Relaxed structures from a DFT study of a vacancy of N at the 180° domain wall on (10-10) in wurtzite GaN

They can include metastable forms and reference structures, such as a clean host or a free molecule. Learned potentials proposed many of the starting structures, and made any amorphous part.

The defect with the wall at one place (Ga108N107, charge +1), relaxed in r2SCAN+rVV10:
215
Lattice="10.3488 0 0 0 9.5308 0 0.0003 1.5883 24.8542" pbc="T T T"
N 2.847 2.296 0.966
Ga 4.827 2.296 0.979
N 8.022 2.295 0.965
Ga 10.002 2.296 0.978
N 2.847 5.473 0.964
Ga 4.827 5.472 0.978
N 8.023 5.472 0.963
Ga 10.002 5.472 0.976
N 2.847 8.65 0.965
Ga 4.827 8.649 0.979
N 8.022 8.649 0.965
Ga 10.001 8.649 0.978
Ga 2.22 0.707 1.847
Ga 7.395 0.707 1.846
Ga 2.22 3.884 1.846
Ga 7.395 3.884 1.845
Ga 2.22 7.061 1.846
Ga 7.395 7.061 1.845
N 0.28 0.707 1.861
N 5.455 0.707 1.862
N 0.28 3.885 1.861
N 5.455 3.884 1.861
N 0.28 7.06 1.86
N 5.455 7.061 1.861
N 2.858 0.707 3.691
Ga 4.805 0.707 3.702
N 8.033 0.707 3.69
Ga 9.979 0.707 3.702
N 2.858 3.884 3.691
Ga 4.805 3.884 3.702
N 8.033 3.884 3.69
Ga 9.979 3.884 3.701
N 2.858 7.061 3.69
Ga 4.805 7.061 3.701
N 8.033 7.061 3.689
Ga 9.979 7.061 3.701
N 0.271 2.296 4.611
Ga 2.217 2.296 4.596
N 5.445 2.296 4.61
Ga 7.392 2.296 4.596
N 0.271 5.473 4.612
Ga 2.217 5.473 4.597
N 5.445 5.473 4.611
Ga 7.392 5.473 4.596
N 0.271 8.649 4.612
Ga 2.217 8.649 4.597
N 5.445 8.649 4.61
Ga 7.392 8.649 4.596
N 2.866 2.296 6.439
N 8.041 2.296 6.438
N 2.866 5.473 6.44
N 8.041 5.473 6.439
N 2.866 8.648 6.44
N 8.041 8.649 6.439
Ga 4.807 2.296 6.452
Ga 9.981 2.296 6.452
Ga 4.807 5.473 6.452
Ga 9.981 5.473 6.453
Ga 4.807 8.649 6.452
Ga 9.981 8.649 6.453
N 0.259 0.707 7.337
Ga 2.239 0.707 7.319
N 5.434 0.707 7.335
Ga 7.413 0.707 7.318
N 0.259 3.884 7.337
Ga 2.239 3.884 7.319
N 5.434 3.884 7.335
Ga 7.413 3.884 7.318
N 0.257 7.061 7.342
Ga 2.238 7.061 7.323
N 5.434 7.061 7.336
Ga 7.413 7.061 7.32
Ga 0.329 0.707 9.272
N 2.307 0.707 9.27
Ga 5.503 0.707 9.27
N 7.482 0.706 9.268
Ga 0.329 3.884 9.273
N 2.307 3.884 9.27
Ga 5.503 3.885 9.27
N 7.482 3.885 9.268
Ga 0.328 7.061 9.279
N 2.306 7.061 9.274
Ga 5.502 7.061 9.272
N 7.483 7.061 9.27
Ga 2.937 2.296 10.137
Ga 8.108 2.296 10.136
Ga 2.936 5.472 10.142
Ga 8.109 5.472 10.141
Ga 8.109 8.65 10.141
Ga 2.936 8.65 10.142
N 4.877 2.296 10.165
N 10.05 2.296 10.169
N 4.876 5.472 10.166
N 10.051 5.469 10.176
N 4.876 8.65 10.166
N 10.051 8.653 10.176
Ga 0.362 2.295 11.989
N 2.304 2.296 11.993
Ga 5.528 2.296 11.992
N 7.475 2.296 11.992
Ga 0.36 5.475 12
N 2.302 5.471 11.999
Ga 5.529 5.473 11.993
N 7.477 5.471 11.996
Ga 0.359 8.647 12
Ga 5.529 8.649 11.994
N 2.302 8.651 11.999
N 7.477 8.651 11.996
Ga 2.94 3.882 12.898
N 4.89 3.883 12.916
Ga 8.11 3.882 12.892
N 10.062 3.87 12.929
Ga 2.943 7.061 12.903
N 4.891 7.061 12.911
Ga 8.111 7.061 12.902
N 10.062 7.061 12.917
Ga 2.939 10.24 12.898
N 4.89 10.239 12.916
Ga 8.11 10.24 12.892
N 10.062 10.251 12.929
Ga 0.358 3.888 14.742
Ga 5.529 3.885 14.742
N 7.5 3.88 14.746
Ga 0.362 7.061 14.736
N 2.305 7.061 14.746
Ga 5.527 7.061 14.74
N 7.48 7.061 14.745
Ga 0.357 10.236 14.744
Ga 5.529 10.237 14.742
N 7.5 10.242 14.746
N 2.293 3.873 14.751
N 2.292 10.248 14.751
Ga 2.959 2.295 15.659
N 4.902 2.296 15.66
Ga 8.086 2.295 15.658
Ga 2.943 5.475 15.665
N 4.893 5.469 15.658
Ga 8.113 5.48 15.666
N 10.065 5.459 15.665
Ga 2.943 8.647 15.665
Ga 8.113 8.642 15.666
N 4.893 8.653 15.658
N 10.065 8.662 15.665
Ga 0.361 2.295 17.505
N 2.294 2.295 17.48
Ga 5.529 2.295 17.498
N 7.5 2.295 17.486
Ga 0.362 5.479 17.502
N 2.306 5.473 17.494
Ga 5.527 5.474 17.498
N 7.477 5.473 17.493
Ga 0.362 8.643 17.501
N 2.306 8.648 17.494
Ga 5.527 8.648 17.499
N 7.477 8.649 17.493
Ga 2.944 3.889 18.415
N 4.893 3.88 18.407
Ga 8.113 3.892 18.417
N 10.064 3.877 18.387
Ga 2.945 7.061 18.419
N 4.891 7.061 18.41
Ga 8.112 7.061 18.418
N 10.063 7.061 18.407
Ga 2.944 10.232 18.415
N 4.892 10.242 18.407
Ga 8.113 10.229 18.417
N 10.064 10.244 18.388
N 2.301 3.882 20.238
N 7.476 3.882 20.239
N 2.3 7.061 20.243
N 7.475 7.061 20.244
N 2.301 10.24 20.238
N 7.476 10.239 20.239
Ga 0.355 3.88 20.254
Ga 5.524 3.883 20.255
Ga 0.352 7.061 20.253
Ga 5.525 7.061 20.255
Ga 0.355 10.241 20.254
Ga 5.524 10.238 20.255
Ga 2.945 2.295 21.161
N 4.889 2.295 21.161
Ga 8.115 2.295 21.16
N 10.062 2.295 21.155
Ga 2.943 5.473 21.16
N 4.888 5.471 21.16
Ga 8.115 5.472 21.16
N 10.062 5.468 21.151
Ga 2.943 8.649 21.16
Ga 8.115 8.649 21.16
N 4.888 8.65 21.16
N 10.062 8.653 21.151
Ga 0.348 2.295 23.012
N 2.288 2.295 22.988
Ga 5.522 2.295 23.014
N 7.463 2.295 22.988
Ga 0.348 5.471 23.009
N 2.288 5.471 22.988
Ga 5.522 5.472 23.012
N 7.463 5.472 22.988
N 2.288 8.65 22.988
Ga 5.522 8.649 23.012
N 7.463 8.65 22.988
Ga 0.348 8.65 23.009
Ga 2.915 3.884 23.882
N 4.894 3.884 23.886
Ga 8.089 3.884 23.881
N 10.068 3.884 23.883
Ga 2.915 7.061 23.88
N 4.894 7.061 23.885
Ga 8.088 7.061 23.88
N 10.068 7.061 23.879
Ga 2.915 10.238 23.882
N 4.894 10.238 23.886
Ga 8.089 10.238 23.881
N 10.068 10.238 23.883

The defect with the wall at one place (Ga108N107, charge +1), relaxed in r2SCAN+rVV10:
215
Lattice="10.3488 0 0 0 9.5308 0 0.0003 1.5883 24.8542" pbc="T T T"
N 2.86 2.295 0.976
Ga 4.841 2.295 0.978
N 8.038 2.295 0.98
Ga 10.016 2.295 0.984
N 2.861 5.471 0.974
Ga 4.841 5.471 0.976
N 8.037 5.471 0.976
Ga 10.015 5.472 0.978
N 2.861 8.649 0.974
Ga 4.841 8.649 0.976
N 8.037 8.649 0.976
Ga 10.015 8.649 0.978
Ga 2.235 0.706 1.847
Ga 7.407 0.706 1.848
Ga 2.235 3.884 1.847
Ga 7.408 3.884 1.848
Ga 2.235 7.06 1.842
Ga 7.406 7.06 1.842
N 0.293 0.703 1.882
N 5.467 0.706 1.872
N 0.293 3.887 1.882
N 5.467 3.884 1.872
N 0.293 7.06 1.875
N 5.466 7.06 1.871
N 2.867 0.705 3.702
Ga 4.814 0.707 3.699
N 8.042 0.704 3.705
Ga 9.984 0.709 3.705
N 2.867 3.885 3.702
Ga 4.814 3.882 3.699
N 8.042 3.885 3.705
Ga 9.984 3.881 3.705
N 2.869 7.06 3.698
Ga 4.816 7.06 3.697
N 8.04 7.06 3.698
Ga 9.981 7.06 3.694
N 0.281 2.295 4.622
Ga 2.233 2.295 4.608
N 5.453 2.295 4.617
Ga 7.401 2.295 4.608
N 0.281 5.485 4.634
Ga 2.234 5.473 4.598
N 5.453 5.472 4.621
Ga 7.404 5.474 4.604
N 0.281 8.635 4.634
Ga 2.234 8.647 4.598
N 5.454 8.648 4.621
Ga 7.404 8.646 4.604
Ga 4.816 2.295 6.446
Ga 9.982 2.295 6.442
Ga 4.814 5.471 6.447
Ga 9.986 5.466 6.447
Ga 4.814 8.649 6.447
Ga 9.987 8.653 6.448
N 2.864 2.295 6.45
N 8.039 2.295 6.451
N 2.843 5.476 6.452
N 8.052 5.482 6.457
N 2.843 8.644 6.452
N 8.052 8.638 6.457
N 0.279 0.694 7.37
Ga 2.232 0.713 7.372
N 5.451 0.703 7.364
Ga 7.401 0.709 7.37
N 0.279 3.896 7.37
Ga 2.232 3.876 7.372
N 5.451 3.887 7.363
Ga 7.401 3.88 7.371
Ga 2.251 7.061 7.364
N 5.442 7.06 7.365
Ga 7.385 7.06 7.365
N 2.867 0.707 9.198
Ga 4.817 0.708 9.204
N 8.039 0.707 9.199
Ga 9.982 0.713 9.207
N 2.867 3.883 9.198
Ga 4.817 3.882 9.204
N 8.038 3.882 9.199
Ga 9.982 3.877 9.207
N 2.844 7.06 9.191
Ga 4.814 7.06 9.203
N 8.051 7.06 9.184
Ga 9.984 7.06 9.21
N 0.281 2.295 10.112
Ga 2.232 2.295 10.123
N 5.452 2.295 10.115
Ga 7.399 2.295 10.124
N 0.28 5.478 10.092
Ga 2.231 5.463 10.122
N 5.452 5.476 10.112
Ga 7.401 5.467 10.12
N 0.28 8.642 10.093
N 5.452 8.644 10.112
Ga 2.231 8.657 10.122
Ga 7.401 8.654 10.12
N 2.869 2.295 11.949
N 8.044 2.295 11.948
N 2.868 5.473 11.944
N 8.043 5.473 11.943
N 2.868 8.647 11.944
N 8.043 8.647 11.943
Ga 4.819 2.295 11.96
Ga 9.992 2.295 11.958
Ga 4.82 5.472 11.96
Ga 9.989 5.475 11.959
Ga 4.82 8.648 11.96
Ga 9.989 8.645 11.959
N 0.282 3.887 12.856
Ga 2.229 3.883 12.865
N 5.457 3.884 12.864
Ga 7.402 3.883 12.865
N 0.282 7.06 12.86
Ga 2.229 7.06 12.865
N 5.455 7.06 12.866
Ga 7.399 7.06 12.866
N 0.282 10.233 12.856
Ga 2.229 10.237 12.865
N 5.456 10.236 12.864
Ga 7.401 10.237 12.865
N 2.881 3.884 14.693
Ga 4.823 3.884 14.717
N 8.056 3.884 14.693
Ga 9.996 3.884 14.714
N 2.881 7.06 14.693
Ga 4.822 7.06 14.719
N 8.056 7.06 14.693
Ga 9.996 7.06 14.717
N 2.881 10.236 14.693
Ga 4.822 10.237 14.717
N 8.056 10.236 14.693
Ga 9.996 10.236 14.714
N 0.276 2.295 15.584
Ga 2.256 2.295 15.585
N 5.45 2.295 15.589
Ga 7.429 2.295 15.585
N 0.276 5.472 15.588
Ga 2.255 5.472 15.586
N 5.45 5.472 15.591
Ga 7.429 5.472 15.587
N 0.276 8.648 15.588
Ga 2.255 8.648 15.586
N 5.45 8.649 15.591
Ga 7.429 8.648 15.587
Ga 0.342 2.295 17.535
N 2.321 2.295 17.523
Ga 5.517 2.295 17.537
N 7.497 2.295 17.524
Ga 0.342 5.472 17.537
N 2.321 5.472 17.524
Ga 5.517 5.471 17.538
N 7.496 5.472 17.525
Ga 0.342 8.649 17.537
N 2.321 8.649 17.524
Ga 5.517 8.649 17.538
N 7.496 8.649 17.525
Ga 2.949 3.883 18.405
N 4.889 3.883 18.421
Ga 8.123 3.883 18.405
N 10.064 3.883 18.42
Ga 2.949 7.06 18.405
N 4.889 7.06 18.421
Ga 8.123 7.06 18.406
N 10.064 7.06 18.421
Ga 2.949 10.237 18.405
N 4.889 10.237 18.421
Ga 8.123 10.237 18.406
N 10.064 10.238 18.42
N 2.311 3.883 20.249
N 7.486 3.883 20.25
N 2.311 7.06 20.25
N 2.311 10.237 20.249
Ga 0.364 3.883 20.261
Ga 5.539 3.883 20.261
Ga 0.364 7.06 20.261
Ga 5.539 7.06 20.261
N 7.486 7.06 20.251
Ga 0.364 10.237 20.261
Ga 5.539 10.237 20.261
N 7.486 10.237 20.25
Ga 2.952 2.295 21.156
N 4.899 2.295 21.17
Ga 8.126 2.295 21.157
N 10.073 2.295 21.171
Ga 2.952 5.471 21.156
N 4.899 5.471 21.17
Ga 8.126 5.471 21.157
N 10.073 5.471 21.171
Ga 2.952 8.649 21.155
N 4.899 8.649 21.17
Ga 8.126 8.649 21.156
N 10.073 8.649 21.17
Ga 0.362 2.295 23.013
N 2.303 2.295 22.999
Ga 5.537 2.295 23.012
N 7.478 2.296 23
Ga 0.362 5.471 23.013
N 2.303 5.471 22.999
Ga 5.537 5.471 23.012
N 7.478 5.471 23
Ga 0.362 8.649 23.012
N 2.302 8.649 22.998
Ga 5.536 8.649 23.011
N 7.477 8.649 22.999
Ga 2.93 3.883 23.88
N 4.909 3.883 23.896
Ga 8.106 3.883 23.883
N 10.086 3.883 23.902
Ga 2.93 7.06 23.878
N 4.91 7.06 23.894
Ga 8.104 7.06 23.88
N 10.085 7.06 23.897
Ga 2.93 10.237 23.878
N 4.91 10.237 23.895
Ga 8.105 10.237 23.88
N 10.085 10.237 23.897

The defect with the wall at one place (Ga108N107, charge +1), relaxed in r2SCAN+rVV10:
215
Lattice="10.3488 0 0 0 9.5308 0 0.0003 1.5883 24.8542" pbc="T T T"
N 2.848 2.295 0.967
Ga 4.828 2.295 0.977
N 8.023 2.295 0.967
Ga 10.002 2.296 0.976
N 2.848 5.472 0.967
Ga 4.828 5.472 0.976
N 8.023 5.472 0.966
Ga 10.002 5.472 0.976
N 2.848 8.649 0.968
Ga 4.828 8.649 0.977
N 8.023 8.649 0.967
Ga 10.002 8.649 0.977
Ga 2.221 0.707 1.844
Ga 7.395 0.707 1.844
Ga 2.221 3.884 1.845
Ga 7.395 3.884 1.844
Ga 2.221 7.06 1.845
Ga 7.395 7.06 1.844
N 0.28 0.707 1.864
N 5.455 0.707 1.864
N 0.28 3.884 1.865
N 5.455 3.884 1.864
N 0.28 7.06 1.865
N 5.455 7.06 1.864
N 2.858 0.707 3.693
Ga 4.805 0.707 3.7
N 8.033 0.707 3.692
Ga 9.979 0.707 3.701
N 2.858 3.885 3.693
Ga 4.805 3.884 3.7
N 8.033 3.884 3.693
Ga 9.979 3.885 3.702
N 2.858 7.06 3.693
Ga 4.805 7.06 3.7
N 8.032 7.06 3.693
Ga 9.979 7.06 3.702
N 0.27 2.296 4.615
Ga 2.217 2.296 4.595
N 5.445 2.295 4.612
Ga 7.391 2.296 4.594
N 0.27 5.472 4.619
Ga 2.217 5.472 4.597
N 5.444 5.472 4.614
Ga 7.391 5.472 4.596
N 0.27 8.649 4.615
Ga 2.217 8.649 4.595
N 5.445 8.649 4.612
Ga 7.391 8.649 4.594
N 2.866 2.297 6.442
Ga 4.807 2.296 6.45
N 8.04 2.296 6.44
N 2.864 5.472 6.446
N 8.041 5.472 6.442
N 2.866 8.648 6.442
Ga 4.807 8.649 6.45
N 8.04 8.649 6.44
Ga 9.98 2.295 6.452
Ga 4.806 5.472 6.452
Ga 9.98 5.473 6.458
Ga 9.98 8.649 6.452
N 0.259 0.707 7.34
Ga 2.24 0.707 7.315
N 5.432 0.707 7.337
Ga 7.41 0.707 7.314
N 0.256 3.881 7.348
Ga 2.238 3.883 7.322
N 5.434 3.884 7.338
Ga 7.412 3.884 7.317
N 0.256 7.064 7.348
Ga 2.238 7.062 7.322
N 5.434 7.061 7.338
Ga 7.412 7.061 7.317
Ga 0.336 0.707 9.269
N 2.31 0.707 9.269
Ga 5.501 0.707 9.269
N 7.482 0.707 9.268
Ga 0.332 3.885 9.281
N 2.307 3.883 9.276
Ga 5.502 3.885 9.271
N 7.485 3.883 9.271
Ga 0.332 7.06 9.281
N 2.307 7.062 9.276
Ga 5.503 7.06 9.271
N 7.485 7.062 9.271
Ga 2.937 2.293 10.139
Ga 8.109 2.294 10.132
Ga 2.94 5.472 10.145
Ga 8.108 5.472 10.143
Ga 2.936 8.652 10.14
Ga 8.11 8.651 10.132
N 4.878 2.295 10.169
N 10.052 2.282 10.185
N 4.879 5.472 10.165
N 10.05 5.472 10.173
N 4.878 8.65 10.17
N 10.052 8.663 10.186
Ga 0.358 2.291 12.002
N 2.292 2.284 12.001
Ga 5.53 2.297 11.996
N 7.498 2.292 11.993
Ga 0.363 5.472 11.992
N 2.303 5.472 11.996
Ga 5.529 5.472 11.995
N 7.478 5.472 11.993
Ga 5.53 8.647 11.996
Ga 0.357 8.654 12.003
N 2.291 8.66 12.001
N 7.498 8.652 11.993
Ga 2.939 3.886 12.912
N 4.891 3.881 12.908
Ga 8.111 3.891 12.913
N 10.064 3.869 12.914
Ga 2.939 7.058 12.912
N 4.891 7.064 12.908
Ga 8.111 7.053 12.913
N 10.064 7.075 12.914
Ga 2.957 10.238 12.906
N 4.902 10.238 12.909
Ga 8.073 10.238 12.904
N 2.305 3.884 14.743
Ga 5.527 3.885 14.748
N 7.477 3.884 14.742
N 2.305 7.059 14.743
Ga 5.527 7.059 14.748
N 7.477 7.06 14.742
N 2.296 10.237 14.729
Ga 5.529 10.237 14.748
N 7.5 10.237 14.735
Ga 0.362 3.889 14.75
Ga 0.362 7.054 14.751
Ga 0.365 10.237 14.759
N 10.064 2.288 15.636
N 10.064 8.655 15.637
Ga 2.944 2.301 15.665
N 4.893 2.291 15.656
Ga 8.112 2.304 15.666
Ga 2.945 5.472 15.668
N 4.891 5.472 15.658
Ga 8.111 5.472 15.667
N 10.063 5.472 15.655
Ga 2.944 8.643 15.665
Ga 8.112 8.64 15.666
N 4.893 8.653 15.656
Ga 0.357 2.291 17.501
N 2.302 2.293 17.487
Ga 5.526 2.295 17.502
N 7.477 2.293 17.488
Ga 0.354 5.472 17.499
N 2.301 5.472 17.492
Ga 5.527 5.472 17.502
N 7.476 5.472 17.492
Ga 5.526 8.649 17.502
Ga 0.357 8.652 17.502
N 2.302 8.651 17.487
N 7.477 8.65 17.488
Ga 2.94 3.884 18.415
N 4.888 3.882 18.408
Ga 8.112 3.883 18.415
N 10.062 3.88 18.399
Ga 2.94 7.06 18.415
N 4.888 7.061 18.408
Ga 8.112 7.06 18.415
N 10.062 7.064 18.399
Ga 2.942 10.237 18.416
N 4.889 10.237 18.409
Ga 8.113 10.237 18.416
N 10.062 10.237 18.403
Ga 0.349 3.882 20.25
N 2.298 3.882 20.241
N 7.473 3.883 20.242
Ga 0.349 7.062 20.25
N 2.298 7.061 20.241
N 7.473 7.061 20.242
N 2.299 10.237 20.241
N 7.473 10.237 20.242
Ga 5.522 3.883 20.253
Ga 5.522 7.061 20.253
Ga 0.349 10.237 20.253
Ga 5.523 10.237 20.255
Ga 2.941 2.295 21.159
N 4.886 2.295 21.162
Ga 8.115 2.295 21.159
N 10.061 2.295 21.159
Ga 2.94 5.472 21.157
N 4.886 5.472 21.16
Ga 8.114 5.472 21.157
N 10.061 5.472 21.155
Ga 2.941 8.649 21.159
N 4.886 8.649 21.162
Ga 8.115 8.649 21.159
N 10.061 8.649 21.159
Ga 0.347 2.295 23.01
N 2.288 2.295 22.99
Ga 5.522 2.295 23.011
N 7.463 2.295 22.991
Ga 0.347 5.472 23.007
N 2.288 5.472 22.989
Ga 5.522 5.472 23.01
N 7.463 5.472 22.989
Ga 0.347 8.649 23.009
N 2.288 8.649 22.99
Ga 5.522 8.649 23.011
N 7.463 8.649 22.99
Ga 2.915 3.884 23.879
N 4.895 3.884 23.887
Ga 8.09 3.884 23.879
N 10.069 3.884 23.886
Ga 2.915 7.06 23.879
N 4.895 7.06 23.887
Ga 8.09 7.06 23.879
N 10.069 7.06 23.886
Ga 2.916 10.237 23.88
N 4.895 10.237 23.887
Ga 8.09 10.237 23.88
N 10.069 10.237 23.887

The defect with the wall at one place (Ga108N107, charge +1), relaxed in r2SCAN+rVV10:
215
Lattice="10.3488 0 0 0 9.5308 0 0.0003 1.5883 24.8542" pbc="T T T"
N 2.849 2.296 0.968
Ga 4.829 2.296 0.977
N 8.024 2.295 0.966
Ga 10.004 2.296 0.976
N 2.85 5.472 0.968
Ga 4.829 5.472 0.977
N 8.024 5.472 0.966
Ga 10.004 5.472 0.976
N 2.849 8.649 0.969
Ga 4.829 8.649 0.977
N 8.024 8.649 0.966
Ga 10.004 8.649 0.977
Ga 2.223 0.707 1.847
Ga 7.397 0.707 1.844
Ga 2.223 3.884 1.847
Ga 7.397 3.884 1.845
Ga 2.223 7.06 1.847
Ga 7.397 7.06 1.845
N 0.282 0.707 1.864
N 5.456 0.707 1.864
N 0.282 3.884 1.865
N 5.456 3.884 1.864
N 0.282 7.06 1.865
N 5.456 7.06 1.864
N 2.858 0.707 3.694
Ga 4.804 0.707 3.698
N 8.033 0.707 3.692
Ga 9.979 0.707 3.699
N 2.858 3.884 3.696
Ga 4.804 3.884 3.699
N 8.034 3.884 3.692
Ga 9.979 3.885 3.7
N 2.858 7.06 3.696
Ga 4.805 7.06 3.699
N 8.033 7.06 3.692
Ga 9.979 7.06 3.7
N 0.272 2.296 4.614
Ga 2.222 2.295 4.604
N 5.446 2.295 4.612
Ga 7.396 2.296 4.599
N 0.272 5.472 4.619
Ga 2.222 5.472 4.606
N 5.446 5.472 4.614
Ga 7.396 5.472 4.601
N 0.272 8.649 4.614
Ga 2.222 8.649 4.604
N 5.446 8.649 4.612
Ga 7.396 8.649 4.599
N 2.857 2.295 6.449
Ga 4.807 2.296 6.443
N 8.032 2.296 6.443
Ga 9.982 2.296 6.443
Ga 4.807 5.472 6.446
N 8.033 5.472 6.445
N 2.857 8.649 6.449
Ga 4.807 8.649 6.443
N 8.032 8.648 6.443
Ga 9.982 8.648 6.443
N 2.856 5.472 6.454
Ga 9.983 5.472 6.451
Ga 2.218 0.707 7.35
Ga 7.385 0.707 7.338
Ga 7.388 3.885 7.343
Ga 7.388 7.06 7.343
N 0.272 0.707 7.365
N 5.44 0.707 7.367
N 0.269 3.88 7.376
Ga 2.215 3.882 7.353
N 5.441 3.883 7.367
N 0.269 7.065 7.376
Ga 2.215 7.063 7.353
N 5.441 7.061 7.367
N 2.863 0.707 9.203
Ga 4.807 0.707 9.203
N 8.038 0.707 9.182
Ga 9.973 0.707 9.189
N 2.861 3.877 9.204
Ga 4.804 3.883 9.202
N 8.038 3.886 9.189
Ga 9.974 3.886 9.208
N 2.861 7.068 9.204
Ga 4.804 7.062 9.202
N 8.038 7.058 9.189
Ga 9.975 7.059 9.209
N 0.243 2.283 10.106
Ga 2.227 2.291 10.081
N 5.44 2.295 10.091
Ga 7.415 2.295 10.054
N 0.258 5.472 10.093
Ga 2.24 5.472 10.075
N 5.428 5.472 10.087
Ga 7.406 5.472 10.068
N 5.44 8.649 10.091
Ga 7.415 8.649 10.054
N 0.243 8.661 10.107
Ga 2.227 8.653 10.081
Ga 0.306 2.263 12.039
N 2.279 2.28 12.038
Ga 5.509 2.295 12.02
N 7.517 2.291 12.008
Ga 0.332 5.472 12.022
N 2.306 5.472 12.025
Ga 5.495 5.472 12.021
N 7.48 5.472 12.016
Ga 5.509 8.649 12.02
Ga 0.305 8.683 12.04
N 2.279 8.664 12.038
N 7.517 8.653 12.008
Ga 2.931 3.883 12.904
N 4.876 3.877 12.909
Ga 8.108 3.893 12.901
N 10.05 3.866 12.919
Ga 2.931 7.062 12.904
N 4.876 7.068 12.909
Ga 8.108 7.052 12.901
N 10.05 7.078 12.919
Ga 2.954 10.237 12.9
N 4.89 10.238 12.909
Ga 8.108 10.238 12.876
N 2.307 3.884 14.745
N 7.477 3.884 14.738
N 2.307 7.06 14.745
N 7.477 7.06 14.738
N 2.305 10.237 14.737
Ga 5.543 10.237 14.745
N 7.515 10.237 14.717
Ga 0.366 3.89 14.753
Ga 5.53 3.885 14.75
Ga 0.366 7.053 14.753
Ga 5.53 7.059 14.75
Ga 0.388 10.237 14.808
N 10.065 2.291 15.641
N 10.065 8.652 15.642
Ga 2.95 2.304 15.665
N 4.9 2.289 15.653
Ga 8.112 2.303 15.658
Ga 2.944 5.472 15.666
N 4.891 5.472 15.656
Ga 8.111 5.472 15.661
N 10.063 5.472 15.655
Ga 2.95 8.64 15.665
Ga 8.112 8.641 15.658
N 4.899 8.655 15.653
Ga 0.361 2.295 17.508
N 2.306 2.294 17.488
Ga 5.531 2.294 17.502
N 7.481 2.293 17.484
Ga 0.356 5.472 17.499
N 2.304 5.472 17.492
Ga 5.529 5.472 17.5
N 7.478 5.472 17.489
Ga 0.361 8.649 17.508
Ga 5.531 8.65 17.502
N 2.306 8.65 17.488
N 7.481 8.651 17.484
Ga 2.943 3.884 18.416
N 4.891 3.882 18.406
Ga 8.113 3.883 18.412
N 10.064 3.881 18.401
Ga 2.943 7.059 18.416
N 4.891 7.061 18.406
Ga 8.113 7.06 18.412
N 10.064 7.062 18.401
Ga 2.945 10.237 18.416
N 4.893 10.237 18.408
Ga 8.116 10.237 18.413
N 10.066 10.237 18.404
N 2.301 3.883 20.242
N 7.476 3.882 20.24
N 2.301 7.061 20.242
N 7.476 7.061 20.24
N 2.301 10.237 20.242
N 7.476 10.237 20.24
Ga 0.351 3.883 20.252
Ga 5.525 3.883 20.252
Ga 0.351 7.061 20.252
Ga 5.525 7.061 20.252
Ga 0.352 10.237 20.254
Ga 5.526 10.237 20.254
Ga 2.943 2.295 21.159
N 4.889 2.295 21.161
Ga 8.117 2.295 21.158
N 10.063 2.295 21.159
Ga 2.942 5.472 21.158
N 4.888 5.472 21.16
Ga 8.116 5.472 21.156
N 10.062 5.472 21.157
Ga 2.943 8.649 21.159
N 4.889 8.649 21.161
Ga 8.117 8.649 21.158
N 10.063 8.649 21.159
Ga 0.349 2.295 23.01
N 2.29 2.295 22.991
Ga 5.524 2.295 23.011
N 7.465 2.295 22.989
Ga 0.349 5.472 23.008
N 2.29 5.472 22.99
Ga 5.523 5.472 23.01
N 7.465 5.472 22.988
Ga 0.349 8.649 23.01
N 2.29 8.649 22.991
Ga 5.524 8.649 23.011
N 7.465 8.649 22.989
Ga 2.917 3.884 23.881
N 4.896 3.884 23.887
Ga 8.091 3.884 23.879
N 10.071 3.884 23.886
Ga 2.917 7.06 23.88
N 4.896 7.06 23.887
Ga 8.091 7.06 23.878
N 10.071 7.06 23.886
Ga 2.917 10.237 23.881
N 4.896 10.237 23.887
Ga 8.091 10.237 23.879
N 10.071 10.237 23.886
